Relaxed structures: amorphous SiO2/HfO2 with an oxide layer of 75% Gd and 25% Y

Each slab has the added oxide between SiO2 below and HfO2 above. Learned potentials melted, quenched and relaxed it. DFT then relaxed only its middle, for up to 12 steps.

A slab (Gd6Hf24O108Si24Y2), relaxed in r2SCAN:
164
Lattice="10.5 0 0 0 10.5 0 0 0 29" pbc="T T F"
O 8.869 8.301 5.099
O 10.175 5.834 5.221
O 6.502 7.397 5.347
O 6.655 10.052 5.35
O 0.759 0.532 5.357
O 0.396 3.266 5.402
O 6.299 2.237 5.486
O 8.28 4 5.501
O 0.887 8.255 5.661
Si 7.415 8.677 5.744
Si 10.03 7.358 5.787
Si 9.808 4.388 5.895
O 5.803 4.938 5.899
Si 6.811 3.659 6.093
Si 0.844 1.93 6.207
Si 6.358 0.833 6.331
Si 0.954 9.727 6.343
Si 6.037 6.415 6.542
O 2.39 1.992 6.771
O 4.859 0.7 7.047
O 2.43 9.941 7.011
O 7.738 0.859 7.229
O 4.779 7.23 7.184
O 10.222 1.77 7.407
O 9.678 7.114 7.351
O 7.6 8.695 7.386
O 10.159 9.803 7.365
Si 3.263 0.778 7.481
O 9.866 4.404 7.51
O 6.827 3.411 7.689
O 7.197 6.24 7.701
Si 9.21 0.554 7.876
Si 8.287 7.394 8.119
O 2.878 5.903 8.251
O 1.613 3.734 8.542
O 4.265 3.652 8.508
Si 3.914 7.117 8.527
Si 5.814 3.419 8.927
Si 0.118 4.19 8.896
Si 2.958 4.465 9.048
O 2.95 8.331 9.048
O 3.208 0.879 9.079
O 8.945 0.403 9.462
O 5.967 1.978 9.643
O 8.633 7.392 9.699
O 0.105 5.582 9.766
O 4.931 6.953 9.8
O 10.036 3.092 9.927
O 6.265 4.535 9.996
Si 9.966 6.898 10.48
O 0.697 7.942 10.486
Si 2.244 8.384 10.504
O 2.924 4.602 10.632
Si 2.907 0.809 10.657
O 1.666 1.773 10.978
Si 8.668 0.312 11.059
O 2.39 9.844 11.106
Si 5.801 1.646 11.214
Si 0.226 2.46 11.264
O 4.308 1.058 11.448
Si 4.68 7.055 11.416
O 7.054 0.623 11.524
O 3.002 7.299 11.52
Si 6.195 4.542 11.611
O 8.922 9.39 11.705
O 9.601 1.424 11.807
O 9.817 6.411 12.046
O 5.917 3.012 12.098
O 7.646 5.02 12.096
O 5.069 5.62 12.098
Y 1.679 5.41 12.2
O 5.376 8.243 12.184
O 0.493 3.573 12.385
Gd 7.226 8.989 13.023
Si 8.621 5.826 13.098
O 7.909 7.068 13.83
O 9.153 4.929 14.288
O 1.743 5.32 14.264
Gd 0.443 3.448 14.704
O 6.823 10.042 14.836
O 3.747 10.378 15.279
O 2.206 2.418 15.433
Gd 5.067 8.812 15.838
Y 8.585 6.25 16.132
O 10.289 7.551 16.081
Gd 7.877 0.989 16.159
O 9.905 1.999 16.16
Gd 1.594 6.293 16.239
O 6.577 2.621 16.345
Hf 2.812 0.967 16.491
O 10.436 4.639 16.628
O 3.154 7.833 16.556
O 6.999 7.76 16.625
O 4.238 1.699 17.758
Hf 10.145 3.074 17.859
O 8.05 4.748 17.902
Gd 10.257 8.835 17.854
O 1.791 10.143 17.911
O 2.141 4.906 18.012
O 5.049 9.678 18.013
O 8.251 10.027 17.991
O 1.515 2.242 18.11
Hf 6.63 3.27 18.148
O 8.389 2.15 18.213
O 4.923 4.391 18.258
O 5.023 7.276 18.323
Hf 3.244 8.333 18.523
Hf 6.835 8.337 18.545
Hf 3.231 3.283 18.596
O 8.784 7.326 18.598
O 1.298 7.422 18.577
O 6.438 1.737 19.549
Hf 4.845 0.54 19.586
Hf 1.403 0.745 19.7
Hf 8.411 0.7 19.678
Hf 8.351 5.696 19.684
Hf 1.618 5.812 19.707
Hf 5.021 5.843 19.724
O 10.199 1.84 19.757
O 10.247 4.82 19.917
O 3.196 1.783 20.034
O 6.746 6.937 20.021
O 3.286 6.953 20.023
O 10.226 9.829 20.038
O 3.213 9.712 20.105
O 6.728 9.761 20.138
O 6.742 4.433 20.156
O 3.203 4.465 20.24
O 1.458 0.405 21.785
O 4.961 0.4 21.784
O 8.466 0.404 21.788
O 1.462 5.656 21.797
O 4.963 5.651 21.794
O 8.469 5.653 21.793
O 1.465 3.128 21.993
O 4.961 3.124 21.983
O 8.466 3.127 21.988
O 1.465 8.375 21.985
O 4.966 8.373 21.979
O 8.47 8.376 21.982
Hf 3.214 4.242 22.28
Hf 6.714 4.241 22.274
Hf 10.216 4.245 22.281
Hf 3.216 9.49 22.264
Hf 6.717 9.491 22.268
Hf 10.217 9.495 22.271
Hf 1.463 1.653 23.375
Hf 4.962 1.653 23.37
Hf 8.464 1.655 23.375
Hf 1.466 6.909 23.38
Hf 4.967 6.907 23.374
Hf 8.468 6.907 23.375
O 3.211 0.36 23.736
O 6.713 0.36 23.741
O 10.213 0.362 23.745
O 6.719 5.611 23.745
O 3.215 2.801 23.807
O 6.71 2.802 23.797
O 10.213 2.804 23.807
O 3.216 5.614 23.751
O 10.215 5.615 23.755
O 3.219 8.056 23.798
O 6.717 8.053 23.796
O 10.217 8.058 23.802

A slab (Gd6Hf24O108Si24Y2), relaxed in r2SCAN:
164
Lattice="10.5 0 0 0 10.5 0 0 0 29" pbc="T T F"
O 4.819 0.511 5.199
O 2.461 5.691 5.362
O 5.513 8.206 5.351
O 10.147 10.12 5.439
O 2.208 0.648 5.527
O 5.112 5.533 5.539
O 7.657 6.452 5.504
O 1.726 8.403 5.466
O 7.354 10.024 5.466
O 3.628 3.132 5.553
O 10.402 6.494 5.733
Si 5.764 9.775 5.794
Si 3.611 1.467 5.875
Si 6.106 6.777 5.942
Si 1.202 9.896 5.945
Si 3.704 4.766 5.965
Si 1.471 6.856 6
Si 8.765 9.824 6.283
Si 8.962 6.721 6.474
O 8.879 8.307 6.879
O 5.441 9.821 7.401
O 8.666 0.412 7.473
O 3.866 1.414 7.476
O 6.324 6.992 7.548
O 1.096 9.805 7.55
O 8.414 3.063 7.621
O 3.632 4.993 7.586
O 1.766 6.825 7.609
O 8.94 5.704 7.754
Si 5.03 0.634 8.293
O 6.371 1.542 8.343
Si 7.987 1.631 8.27
Si 3.048 6.274 8.431
Si 8.961 4.293 8.551
O 4.09 7.516 8.629
O 0.04 3.918 8.911
O 0.893 1.427 8.961
Si 5.622 7.105 8.984
Si 0.989 10.315 9.047
O 5.745 5.586 9.593
O 4.638 0.093 9.743
O 8.427 1.761 9.828
Si 0.743 2.775 9.817
O 8.197 4.522 9.931
O 2.565 5.871 9.918
O 10.308 9.669 10.012
O 2.141 9.747 10.073
O 6.278 8.018 10.16
O 2.17 3.337 10.257
Si 6.816 4.939 10.619
Si 2.454 4.727 11.045
O 10.427 2.477 11.231
O 6.215 3.578 11.209
Si 0.951 9.315 11.18
Si 4.638 0.437 11.311
Si 8.911 1.825 11.373
O 4.152 1.968 11.401
Si 6.475 7.552 11.734
O 8.814 0.271 11.829
O 3.9 4.568 11.772
O 7.167 6.048 11.759
O 6.154 0.306 11.877
O 1.011 7.931 11.917
Si 4.841 3.283 11.992
O 1.38 4.942 12.223
O 3.696 10.113 12.34
O 1.071 0.009 12.368
O 7.536 8.588 12.425
Si 7.497 10.201 12.549
O 8.345 2.666 12.643
O 5.161 7.412 12.608
Si 2.378 10.382 13.295
O 5.138 3.077 13.559
Gd 10.255 3.768 13.577
Gd 1.519 6.725 13.657
O 10.071 5.833 14.032
O 7.584 0.156 14.1
O 2.368 9.069 14.288
O 2.822 1.03 14.39
Y 5.227 6.223 14.394
O 3.258 5.409 14.54
Y 7.012 2.392 14.641
O 8.636 3.67 15.126
Gd 3.488 3.329 15.201
O 7.141 7.235 15.441
O 4.672 8.084 15.439
Hf 3.965 9.864 15.417
O 1.107 3.793 15.573
Gd 8.386 9.2 15.571
O 5.436 0.721 15.702
O 5.71 4.135 15.768
Gd 8.722 5.775 15.763
O 10.069 7.702 16.075
O 9.717 0.171 16.493
Gd 5.624 7.62 17.43
O 4.092 9.735 17.378
O 4.412 2.497 17.484
Hf 0.775 4.052 17.496
O 4.452 5.712 17.501
O 1.803 5.927 17.542
O 7.032 9.557 17.487
O 1.854 2.226 17.551
O 6.993 2.306 17.586
O 7.084 5.795 17.658
O 1.415 9.377 17.741
Hf 5.575 0.774 17.764
Hf 5.73 4.161 17.784
Hf 0.528 7.504 17.779
Hf 0.393 0.765 17.882
O 9.785 5.499 17.923
O 9.88 2.715 18.17
O 9.375 7.861 18.892
Hf 8.235 2.234 19.146
Hf 3.169 5.89 19.09
O 4.112 7.727 19.132
Hf 2.957 9.416 19.134
O 9.408 0.442 19.237
Hf 3.132 2.405 19.156
Hf 8.26 6.035 19.179
Hf 8.11 9.407 19.204
O 4.226 0.665 19.332
O 4.336 4.12 19.416
O 1.733 4.105 19.466
O 6.886 0.63 19.597
O 1.69 0.655 19.639
O 7.306 4.104 19.557
O 1.651 7.587 19.625
O 6.977 7.642 19.618
O 2.876 2.37 21.243
O 2.871 5.868 21.243
O 2.877 9.383 21.244
O 8.128 2.37 21.261
O 8.123 5.873 21.261
O 8.132 9.38 21.262
O 0.346 2.37 21.448
O 0.343 5.869 21.444
O 5.598 5.874 21.447
O 0.349 9.372 21.449
O 5.602 2.372 21.453
O 5.603 9.375 21.453
Hf 1.463 0.622 21.73
Hf 6.718 0.623 21.747
Hf 1.459 4.12 21.727
Hf 6.713 4.122 21.743
Hf 1.458 7.621 21.726
Hf 6.713 7.623 21.744
Hf 4.123 2.371 22.834
Hf 9.38 2.367 22.844
Hf 4.121 5.871 22.832
Hf 9.377 5.868 22.843
Hf 4.125 9.375 22.832
Hf 9.382 9.37 22.844
O 2.832 0.627 23.205
O 8.086 0.622 23.223
O 2.828 4.123 23.2
O 8.082 4.121 23.217
O 2.829 7.624 23.195
O 8.083 7.622 23.218
O 0.029 0.619 23.264
O 5.272 0.622 23.266
O 0.025 4.119 23.262
O 5.268 4.125 23.261
O 0.025 7.616 23.259
O 5.268 7.622 23.263

A slab (Gd6Hf24O108Si24Y2), relaxed in r2SCAN:
164
Lattice="10.5 0 0 0 10.5 0 0 0 29" pbc="T T F"
O 3.032 5.545 5.144
O 3.666 2.724 5.22
O 1.016 7.548 5.178
O 8.821 7.913 5.445
O 10.329 9.98 5.369
O 4.324 0.111 5.605
O 6.169 8.656 5.569
O 1.853 0.997 5.752
O 6.963 6.157 5.808
Si 2.386 6.914 5.825
O 3.54 8.05 5.806
Si 10.304 8.427 5.847
O 9.912 2.078 5.865
Si 3.625 4.202 5.91
Si 3.38 1.358 6.072
Si 7.364 7.682 6.112
Si 4.714 9.126 6.15
Si 0.332 0.782 6.187
O 7.902 3.769 6.297
O 5.187 4.408 6.277
O 10.488 4.592 6.589
Si 9.413 3.357 6.732
Si 6.7 4.818 6.654
O 2.556 3.998 7.133
O 1.871 6.428 7.309
Si 1.29 4.928 7.545
O 10.494 8.426 7.477
O 3.558 1.579 7.679
O 7.48 7.823 7.712
O 0.295 0.471 7.791
O 4.841 9.188 7.751
O 9.469 2.91 8.293
O 6.757 5.049 8.266
Si 10.331 9.633 8.566
Si 4.821 1.901 8.724
O 6.498 2.203 8.704
O 4.723 3.605 8.893
O 0.995 4.445 9.034
O 8.752 9.752 8.956
Si 6.294 3.822 9.24
Si 7.769 8.471 9.168
Si 4.829 9.362 9.354
O 4.71 0.493 9.631
Si 10.114 3.643 9.597
O 6.324 8.836 9.845
O 0.782 9.506 9.868
O 3.62 8.39 9.96
O 8.724 7.509 10.102
O 9.424 5.033 10.19
O 0.989 6.764 10.391
O 6.547 4.277 10.724
Si 9.848 6.523 10.706
O 0.222 2.822 10.784
Si 2.571 7.425 10.849
Y 1.784 4.367 11.253
O 3.31 6.073 11.319
Si 1.158 9.818 11.429
O 2.25 0.519 11.537
O 3.288 2.986 11.901
O 2.009 8.472 11.978
Gd 5.193 4.511 12.361
O 9.743 6.593 12.364
O 10.379 9.874 12.364
Si 2.631 1.665 12.61
O 6.599 3.022 13.079
O 0.932 4.767 13.135
O 3.868 1.181 13.633
O 1.354 1.919 13.578
Si 10.094 5.458 13.577
O 5.647 6.525 13.759
O 8.744 4.558 13.856
Gd 10.266 8.505 14.01
Si 7.668 3.297 14.205
Si 6.409 7.808 14.438
O 8.019 7.833 14.384
O 5.863 9.329 14.364
O 4.221 3.802 14.517
O 8.534 2.081 14.813
O 1.708 9.831 14.835
Si 4.224 2.234 14.881
O 10.188 6.342 14.955
Hf 0.717 0.929 15.171
Gd 3.89 9.794 15.246
O 9.634 10.198 15.237
O 6.831 4.071 15.426
Y 7.564 0.218 15.561
O 5.519 1.519 15.588
Gd 4.548 5.703 15.815
O 2.915 1.845 15.875
Gd 8.077 5.819 15.859
O 3.267 7.666 15.927
O 6.149 7.366 16.049
O 0.714 1.379 17.229
Gd 6.296 2.947 17.433
O 3.917 4.269 17.433
O 8.054 1.501 17.494
O 7.47 9.463 17.519
O 4.286 9.596 17.535
O 8.509 4.219 17.575
O 6.158 5.377 17.595
O 0.899 3.834 17.722
O 0.91 9.159 17.695
Hf 2.669 2.649 17.769
O 8.242 7 17.797
Hf 2.764 8.136 17.798
Hf 9.704 2.612 18.027
O 4.463 1.867 18.074
Hf 6.25 7.82 18.119
O 1.337 6.691 18.253
Hf 10.026 7.743 18.341
O 4.248 6.969 18.421
Hf 0.927 0.028 19.223
Hf 7.826 0.116 19.169
Hf 4.718 5.173 19.203
Hf 7.912 5.319 19.249
Hf 4.487 0.259 19.255
O 2.469 1.262 19.291
Hf 0.908 5.03 19.306
O 9.714 1.121 19.412
O 6.287 1.195 19.496
O 9.762 6.283 19.635
O 9.743 3.78 19.736
O 6.297 3.92 19.667
O 2.761 4.148 19.677
O 6.401 6.563 19.723
O 9.686 9.097 19.689
O 2.682 9.19 19.667
O 6.123 9.188 19.658
O 4.476 5.046 21.348
O 4.477 10.302 21.346
O 0.967 5.047 21.352
O 7.972 5.046 21.351
O 0.97 10.3 21.351
O 7.98 10.296 21.355
O 0.971 2.522 21.54
O 4.474 2.525 21.541
O 7.971 2.518 21.54
O 0.975 7.775 21.543
O 4.479 7.777 21.531
O 7.981 7.771 21.543
Hf 2.721 3.643 21.833
Hf 6.225 3.643 21.835
Hf 9.72 3.641 21.833
Hf 2.728 8.894 21.829
Hf 6.231 8.894 21.829
Hf 9.728 8.895 21.84
Hf 0.973 1.058 22.932
Hf 4.475 1.059 22.93
Hf 7.973 1.058 22.936
Hf 0.972 6.308 22.932
Hf 4.475 6.311 22.925
Hf 7.974 6.306 22.933
O 2.723 5.022 23.297
O 6.225 5.021 23.303
O 9.722 5.017 23.303
O 2.729 10.27 23.297
O 6.225 10.271 23.299
O 9.728 10.269 23.312
O 2.722 2.211 23.36
O 6.223 2.212 23.364
O 9.721 2.21 23.361
O 2.728 7.461 23.354
O 6.223 7.462 23.355
O 9.725 7.459 23.368

A slab (Gd6Hf24O108Si24Y2), relaxed in r2SCAN:
164
Lattice="10.5 0 0 0 10.5 0 0 0 29" pbc="T T F"
O 9.397 2.346 5.218
O 8.346 4.826 5.225
O 0.727 4.237 5.252
Si 9.644 3.925 5.62
O 1.41 1.772 5.688
O 10.32 10.194 5.709
O 6.551 6.678 5.832
O 3.377 3.662 5.896
Si 10.37 1.303 6.004
Si 1.814 3.294 6.098
O 2.364 9.515 6.213
Si 7.235 5.285 6.342
O 4.699 8.564 6.437
O 6.019 4.172 6.487
Si 0.819 9.331 6.664
O 4.219 6.012 6.757
Si 5.361 7.169 6.824
Si 4.443 4.417 6.88
O 0.429 7.787 6.992
O 9.6 4.135 7.207
Si 3.451 9.07 7.341
O 9.992 1.498 7.586
O 1.483 3.366 7.696
O 7.773 5.666 7.851
O 2.749 7.837 8.179
O 0.869 9.965 8.164
Si 0.24 4.218 8.326
Si 1.226 7.245 8.341
O 4.053 10.207 8.344
O 4.112 3.984 8.404
O 0.948 5.666 8.437
O 5.928 7.349 8.352
Si 10.428 0.563 8.839
Si 6.946 6.339 9.061
O 6.45 9.84 9.279
O 9.08 10.409 9.388
O 10.048 3.877 9.7
Si 4.873 9.863 9.712
O 6.035 5.229 9.816
O 0.596 7.765 9.792
Si 4.702 4.297 9.915
O 0.75 1.345 9.984
O 7.946 7.196 9.953
Si 7.706 10.297 10.153
O 7.293 1.337 10.618
O 4.512 8.55 10.582
O 4.683 0.611 10.741
O 5.344 3.033 10.72
O 3.491 4.875 10.802
Gd 8.799 3.016 11.121
Si 5.793 1.631 11.335
Si 0.392 7.414 11.373
Si 1.055 1.839 11.523
Si 7.923 7.711 11.525
O 7.93 9.38 11.463
O 1.522 3.388 11.589
O 1.276 6.08 11.716
Si 2.276 4.801 11.901
O 9.37 7.13 11.93
O 6.434 7.223 11.918
Si 5.028 8.038 12.075
O 10.09 1.653 12.259
O 2 0.879 12.361
O 0.898 8.599 12.362
O 7.92 4.107 12.607
O 4.008 6.959 12.67
O 6.062 1.287 12.871
O 5.18 9.336 13.026
O 2.736 4.912 13.448
O 5.361 3.781 13.474
Y 3.74 0.527 13.633
Si 6.936 4.047 13.841
Gd 0.279 10.471 13.814
Gd 2.174 7.593 13.916
O 7.615 8.377 13.88
Hf 4.521 5.445 14.232
Hf 6.903 10.175 14.258
O 6.691 5.568 14.415
O 2.304 9.676 14.532
O 8.658 0.374 15.028
O 7.26 2.993 15.038
O 3.317 2.177 15.117
O 0.658 6.783 15.074
O 4.765 7.31 15.19
O 5.24 0.316 15.304
O 0.725 1.541 15.272
O 9.561 4.599 15.298
Hf 7.028 7.237 15.452
Si 10.046 5.993 15.91
Si 1.992 2.222 16.04
O 4.494 4.593 16.003
Y 5.389 2.471 16.076
Gd 9.248 2.666 16.095
O 8.747 6.93 16.206
O 6.919 9.184 16.166
O 1.429 3.627 16.584
Gd 4.601 8.998 16.664
O 10.126 9.056 17.315
Hf 8.376 10.113 17.287
O 6.953 1.142 17.436
O 2.432 1.331 17.415
O 6.186 6.792 17.425
O 0.069 5.844 17.477
O 2.639 8.986 17.494
O 9.99 1.038 17.676
O 3.113 6.365 17.747
Hf 4.88 5.256 17.89
O 5.985 3.594 17.978
Hf 1.137 10.121 18.041
Hf 1.688 4.915 18.177
O 8.608 3.225 18.402
O 3.476 3.873 18.542
O 7.9 8.887 18.762
O 4.786 8.671 18.947
Gd 9.89 7.424 19.019
Hf 6.76 2.174 19.135
Hf 2.933 2.171 19.312
Hf 9.977 2.223 19.335
Hf 6.526 7.559 19.333
Hf 2.941 7.753 19.255
O 1.118 3.412 19.374
O 1.217 8.804 19.52
O 4.801 1.413 19.59
O 1.285 0.909 19.73
O 1.415 6.219 19.748
O 8.32 1.033 19.818
O 4.881 6.17 19.756
O 8.104 6.343 19.784
O 3.022 2.214 21.387
O 6.522 2.216 21.388
O 10.016 2.218 21.389
O 3.021 7.466 21.399
O 6.523 7.468 21.401
O 10.014 7.469 21.402
O 3.024 4.94 21.591
O 6.525 4.941 21.593
O 10.024 4.942 21.595
O 3.023 10.187 21.585
O 6.524 10.188 21.588
O 10.023 10.189 21.588
Hf 1.273 0.803 21.87
Hf 4.775 0.802 21.87
Hf 8.273 0.806 21.873
Hf 1.274 6.055 21.884
Hf 4.776 6.054 21.884
Hf 8.273 6.058 21.888
Hf 3.024 3.465 22.973
Hf 6.525 3.465 22.976
Hf 10.024 3.466 22.977
Hf 3.023 8.721 22.98
Hf 6.524 8.72 22.982
Hf 10.022 8.722 22.983
O 1.273 2.172 23.341
O 4.773 2.171 23.343
O 8.272 2.173 23.348
O 1.277 4.613 23.407
O 4.774 4.612 23.406
O 8.275 4.614 23.408
O 1.271 7.426 23.355
O 4.772 7.425 23.356
O 8.271 7.426 23.363
O 1.275 9.868 23.401
O 4.772 9.868 23.402
O 8.274 9.869 23.404

A slab (Gd6Hf24O108Si24Y2), relaxed in r2SCAN:
164
Lattice="10.5 0 0 0 10.5 0 0 0 29" pbc="T T F"
O 9.19 0.723 5.125
O 6.332 1.3 5.104
O 3.861 0.31 5.268
O 1.359 10.039 5.351
O 3.289 8.157 5.531
O 3.444 5.372 5.684
Si 7.74 1.018 5.879
Si 2.856 9.693 5.914
Si 10.483 0.13 5.996
Si 4.929 1.329 5.958
O 4.402 2.863 6.038
Si 3.821 6.833 6.31
O 5.456 6.79 6.328
Si 3.469 4.04 6.633
O 7.414 4.981 6.597
O 1.947 3.514 6.683
O 8.003 7.577 6.694
O 7.447 10.14 6.66
O 9.841 3.925 6.832
O 0.426 1.409 6.866
O 7.867 2.301 6.865
O 9.927 9.384 6.87
Si 6.879 6.454 7.022
Si 0.567 2.962 7.258
Si 8.284 3.799 7.293
Si 8.409 9.022 7.299
O 5.157 0.792 7.492
O 3.045 9.826 7.544
O 3.082 6.84 7.789
O 3.98 4.497 8.139
O 5.314 8.679 8.312
Si 4.472 10.071 8.317
O 6.716 6.516 8.641
O 0.556 2.949 8.876
O 8.104 3.951 8.885
Si 3.347 5.754 8.944
O 8.279 9.181 8.89
Si 5.694 7.514 9.461
O 6.874 0.637 9.937
O 2.118 5.395 9.913
O 4.481 6.449 9.908
O 4.093 10.326 9.887
Si 8.256 10.359 10.04
O 9.723 0.543 10.058
Si 7.795 3.743 10.444
Gd 0.238 4.201 10.516
O 1.664 0.21 10.64
O 6.196 3.652 10.68
O 2.424 8.16 10.693
O 6.04 8.261 10.824
Si 2.859 9.662 10.814
Si 0.354 0.975 11.121
O 8.8 2.762 11.144
O 8.324 5.194 11.233
Gd 5.76 10.271 11.595
O 0.82 2.413 11.686
O 8.139 9.932 11.729
Gd 2.87 6.288 11.877
Si 5.474 3.678 12.119
O 4.169 4.518 12.289
O 3.553 9.902 12.281
O 5.149 2.067 12.481
O 1.221 4.95 12.541
O 10.476 0.242 12.639
Si 8.127 5.167 12.86
Si 8.911 10.402 13.107
O 6.721 4.237 13.156
O 7.924 6.685 13.384
Y 1.072 3.295 13.7
O 2.051 7.565 13.679
O 9.186 4.358 13.79
Gd 1.902 9.842 13.826
O 8.245 1.093 13.944
O 2.75 1.528 13.879
Si 4.362 1.613 13.881
O 9.138 9.037 13.972
O 5.22 0.21 14.176
Si 8.176 7.83 14.52
O 3.989 5.962 14.669
O 4.056 8.508 14.833
O 6.716 8.557 14.768
O 4.861 2.73 14.917
Si 3.027 7.24 14.927
Gd 7.601 2.999 14.988
Si 5.371 9.389 15.151
O 2.113 3.968 15.828
Hf 4.15 4.404 15.823
O 8.946 7.188 15.777
O 1.963 9.707 15.976
Gd 0.03 5.77 16.23
O 2.105 7.005 16.246
O 9.293 3.652 16.256
O 6.136 4.126 16.504
O 5.323 9.787 16.686
Hf 1.964 8.741 17.606
O 3.964 4.934 17.757
O 7.432 2.114 17.995
O 0.3 7.324 17.992
O 0.407 2.018 18.086
O 4.142 2.328 18.12
O 3.937 7.84 18.14
O 0.232 9.79 18.093
O 7.601 9.899 18.135
Hf 9.221 3.191 18.169
Y 2.14 3.452 18.182
O 7.353 7.421 18.162
O 0.109 4.742 18.32
Hf 5.795 8.767 18.317
Hf 5.854 3.536 18.389
Hf 9.136 8.683 18.553
O 7.859 4.519 18.872
O 2.497 10.268 19.026
Hf 3.878 6.259 19.471
Hf 0.52 0.703 19.554
Hf 7.475 0.814 19.602
Hf 3.945 1.02 19.628
O 5.557 10.254 19.607
O 2.268 5.02 19.716
O 5.541 5.041 19.713
Hf 0.634 6.204 19.674
Hf 7.254 6.172 19.7
O 9.187 2.12 20.043
O 9.209 10.063 20.025
O 2.175 2.089 20.103
O 5.809 2.218 20.107
O 9.186 7.194 20.07
O 2.132 7.501 20.058
O 5.642 7.502 20.103
O 0.438 1.005 21.732
O 3.935 1.006 21.734
O 7.437 1.005 21.733
O 0.439 6.256 21.736
O 3.936 6.255 21.737
O 7.434 6.257 21.737
O 0.436 3.527 21.925
O 3.936 3.527 21.929
O 7.437 3.527 21.927
O 0.436 8.777 21.927
O 3.939 8.78 21.926
O 7.435 8.777 21.93
Hf 2.186 2.409 22.218
Hf 5.686 2.41 22.218
Hf 9.186 2.409 22.217
Hf 2.187 7.66 22.22
Hf 5.685 7.658 22.223
Hf 9.186 7.659 22.221
Hf 0.437 4.993 23.315
Hf 3.936 4.993 23.318
Hf 7.436 4.993 23.316
Hf 0.437 10.244 23.314
Hf 3.938 10.244 23.315
Hf 7.437 10.243 23.316
O 2.185 1.033 23.69
O 5.687 1.028 23.685
O 9.186 1.029 23.686
O 2.184 3.842 23.744
O 5.687 3.838 23.747
O 9.187 3.84 23.745
O 2.186 6.284 23.693
O 5.683 6.279 23.692
O 9.187 6.28 23.69
O 2.188 9.094 23.743
O 9.187 9.09 23.748
O 5.685 9.087 23.752

A slab (Gd6Hf24O108Si24Y2), relaxed in r2SCAN:
164
Lattice="10.5 0 0 0 10.5 0 0 0 29" pbc="T T F"
O 3.067 4.83 5.119
O 5.625 4.54 5.239
O 4.667 7.1 5.188
O 2.52 8.545 5.315
O 5.421 1.825 5.5
O 1.335 2.779 5.529
Si 4.436 5.567 5.633
O 0.04 7.7 5.649
O 4.965 9.688 5.632
O 0.708 10.421 5.572
O 9.241 5.176 5.76
Si 4.02 8.399 5.924
O 3.071 0.876 6.021
O 7.597 3.036 5.998
Si 1.106 8.886 6.032
Si 1.522 1.25 6.135
Si 5.995 3.208 6.104
Si 2.011 4.146 6.161
Si 4.64 0.647 6.266
Si 10.241 6.297 6.427
O 1.077 5.396 6.615
Si 8.636 4.002 6.729
O 4.352 5.691 7.254
O 9.753 3.099 7.47
O 2.792 3.655 7.515
O 5.402 3.393 7.628
O 3.855 8.33 7.554
O 1.115 1.322 7.68
O 1.316 8.785 7.659
O 5.012 0.699 7.85
O 9.558 6.74 7.847
O 7.817 4.798 7.885
Si 4.153 4.334 8.113
Si 10.461 2.067 8.488
Si 2.661 8.774 8.576
Si 8.626 5.834 8.815
Si 4.771 0.079 9.318
O 9.419 1.113 9.296
O 7.668 7.08 9.312
O 3.194 10.109 9.28
O 5.957 9.444 9.473
O 0.761 2.952 9.601
O 4.205 4.555 9.688
O 2.4 7.67 9.75
O 5.231 7.017 9.886
Si 6.524 7.991 9.993
O 9.19 5.012 10.112
O 4.754 1.165 10.53
Si 4.876 5.653 10.678
Si 9.56 0.457 10.799
O 10.21 9.516 10.81
Si 1.019 2.703 11.161
Si 2.948 7.577 11.265
O 2.57 2.504 11.51
O 6.144 5.177 11.487
O 7.157 8.344 11.471
O 4.047 8.762 11.494
O 8.116 0.358 11.608
O 0.023 1.504 11.644
Si 9.46 4.928 11.721
O 3.639 6.131 11.653
Si 3.982 1.742 11.871
O 0.41 4.021 11.98
O 9.62 6.351 12.363
O 1.827 7.604 12.402
Si 7.337 9.662 12.402
Gd 10.292 8.347 12.592
O 4.982 2.657 12.712
O 3.492 0.466 12.795
O 8.578 4.015 12.785
Si 4.343 9.587 12.853
O 5.893 10.113 12.938
Y 6.236 4.22 13.307
O 8.249 9.199 13.704
Hf 10.291 3.528 14.137
O 4.038 8.6 14.069
Gd 2.62 6.398 14.222
O 0.679 9.208 14.432
O 0.71 1.868 14.546
O 4.316 4.986 14.46
O 0.986 4.885 14.691
Hf 0.921 0.199 15.525
O 8.855 3.023 15.498
O 6.666 4.455 15.713
Hf 8.403 8.996 15.722
O 9.35 7.343 16.049
O 2.856 0.573 16.218
Y 4.58 3.897 16.198
O 2.802 7.391 16.155
Gd 4.286 9.131 16.16
O 9.52 0.074 16.265
Si 7.48 3.176 16.3
O 6.565 8.586 16.303
O 6.173 2.112 16.36
O 7.87 2.929 17.889
O 4.617 5.306 17.908
Hf 9.713 6.628 17.851
O 1.084 0.003 17.954
O 0.76 5.29 17.978
O 4.624 0.144 18.115
Hf 2.773 1.216 18.146
O 8.084 5.455 18.059
Gd 6.379 6.959 18.071
O 4.441 8.059 18.096
O 7.719 0.328 18.236
Gd 9.727 1.398 18.216
Gd 2.614 6.747 18.221
O 4.195 2.723 18.316
Hf 6.133 1.538 18.44
O 1.381 2.61 18.51
O 8.428 8.101 18.484
O 0.603 7.864 18.623
Hf 0.785 4.194 19.632
Hf 8.004 4.226 19.642
Hf 4.641 4.28 19.657
Hf 4.505 9.289 19.698
Hf 1.11 9.405 19.69
Hf 7.822 9.504 19.714
O 6.268 3.001 19.817
O 9.615 3.004 19.79
O 6.232 8.277 19.878
O 2.74 0.328 20.041
O 2.725 5.082 20.037
O 2.759 8.263 19.965
O 6.218 5.503 20.114
O 9.696 5.54 20.142
O 9.747 10.436 20.065
O 6.131 0.299 20.191
O 0.966 4.299 21.788
O 4.463 4.297 21.79
O 7.963 4.298 21.788
O 0.965 9.549 21.787
O 4.463 9.547 21.788
O 7.964 9.548 21.785
O 0.966 1.576 21.981
O 4.465 1.575 21.982
O 7.964 1.575 21.981
O 0.965 6.825 21.982
O 4.465 6.824 21.985
O 7.966 6.824 21.981
Hf 2.714 0.462 22.271
Hf 6.214 0.462 22.27
Hf 9.715 0.463 22.27
Hf 2.714 5.711 22.273
Hf 6.214 5.711 22.273
Hf 9.715 5.712 22.272
Hf 0.966 3.047 23.371
Hf 4.465 3.047 23.372
Hf 7.965 3.047 23.371
Hf 0.965 8.299 23.371
Hf 4.466 8.297 23.372
Hf 7.965 8.298 23.369
O 2.712 4.342 23.748
O 6.214 4.343 23.747
O 9.714 4.341 23.744
O 2.712 9.592 23.745
O 6.215 9.593 23.744
O 9.713 9.592 23.742
O 2.716 1.9 23.796
O 6.215 1.902 23.796
O 9.714 1.9 23.795
O 2.715 7.151 23.797
O 6.216 7.153 23.795
O 9.715 7.151 23.796
